Relaxed crystal structures

Mg4MnS5 (I4/mmm), relaxed in r2SCAN:
{"group": "I4/mmm", "cell": {"a": 3.676, "c": 25.985}, "sites": [["Mg", "4e", 0, 0, 0.2], ["Mg", "4e", 0, 0, 0.4004], ["Mn", "2a", 0, 0, 0], ["S", "2b", 0, 0, 0.5], ["S", "4e", 0, 0, 0.0997], ["S", "4e", 0, 0, 0.3001]]}

Ti4VS5 (P-6m2), relaxed in r2SCAN:
{"group": "P-6m2", "cell": {"a": 3.272, "c": 15.955}, "sites": [["V", "1a", 0, 0, 0], ["Ti", "2g", 0, 0, 0.1982], ["Ti", "2g", 0, 0, 0.3993], ["S", "2h", "1/3", "2/3", 0.0984], ["S", "2h", "1/3", "2/3", 0.2991], ["S", "1d", "1/3", "2/3", 0.5]]}

Ti4VS5 (P-6m2), no spin, relaxed in r2SCAN:
{"group": "P-6m2", "cell": {"a": 3.248, "c": 15.868}, "sites": [["V", "1a", 0, 0, 0], ["Ti", "2g", 0, 0, 0.1952], ["Ti", "2g", 0, 0, 0.3985], ["S", "2h", "1/3", "2/3", 0.0959], ["S", "2h", "1/3", "2/3", 0.2973], ["S", "1d", "1/3", "2/3", 0.5]]}

Ti4NbS5 (P-6m2), relaxed in r2SCAN:
{"group": "P-6m2", "cell": {"a": 3.279, "c": 16.102}, "sites": [["Nb", "1a", 0, 0, 0], ["Ti", "2g", 0, 0, 0.2013], ["Ti", "2g", 0, 0, 0.4004], ["S", "2h", "1/3", "2/3", 0.1036], ["S", "2h", "1/3", "2/3", 0.3013], ["S", "1d", "1/3", "2/3", 0.5]]}

Be4CoS5 (I-4), relaxed in r2SCAN:
{"group": "I-4", "cell": {"a": 7.827, "c": 4.963}, "sites": [["Co", "2a", 0, 0, 0], ["Be", "8g", 0.1965, 0.4008, 0.0013], ["S", "2d", 0, 0.5, 0.75], ["S", "8g", 0.1064, 0.21, 0.2671]]}

Be4AlS5 (I-4), relaxed in r2SCAN:
{"group": "I-4", "cell": {"a": 7.811, "c": 4.978}, "sites": [["Al", "2a", 0, 0, 0], ["Be", "8g", 0.1954, 0.4008, -0.0048], ["S", "2d", 0, 0.5, 0.75], ["S", "8g", 0.1053, 0.2103, 0.2653]]}

Be4AlPS4 (I-4), relaxed in r2SCAN:
{"group": "I-4", "cell": {"a": 7.904, "c": 5.011}, "sites": [["Al", "2a", 0, 0, 0], ["Be", "8g", 0.1924, 0.4026, -0.0043], ["P", "2d", 0, 0.5, 0.75], ["S", "8g", 0.1043, 0.207, 0.2645]]}

ScTi4S5 (P-6m2), relaxed in r2SCAN:
{"group": "P-6m2", "cell": {"a": 3.315, "c": 16.247}, "sites": [["Sc", "1a", 0, 0, 0], ["Ti", "2g", 0, 0, 0.2054], ["Ti", "2g", 0, 0, 0.4017], ["S", "2h", "1/3", "2/3", 0.109], ["S", "2h", "1/3", "2/3", 0.3038], ["S", "1d", "1/3", "2/3", 0.5]]}

ScTi4S5 (C2), relaxed in r2SCAN:
{"group": "C2", "cell": {"a": 11.877, "b": 5.744, "c": 4.642, "beta": 102.35}, "sites": [["Sc", "2a", 0, 0, 0], ["Ti", "4c", 0.2014, 0.0005, 0.5972], ["Ti", "4c", 0.399, 0.0012, 0.2001], ["S", "4c", 0.101, 0.3385, 0.3056], ["S", "4c", 0.2039, 0.831, 0.1022], ["S", "2b", 0, 0.8289, 0.5]]}
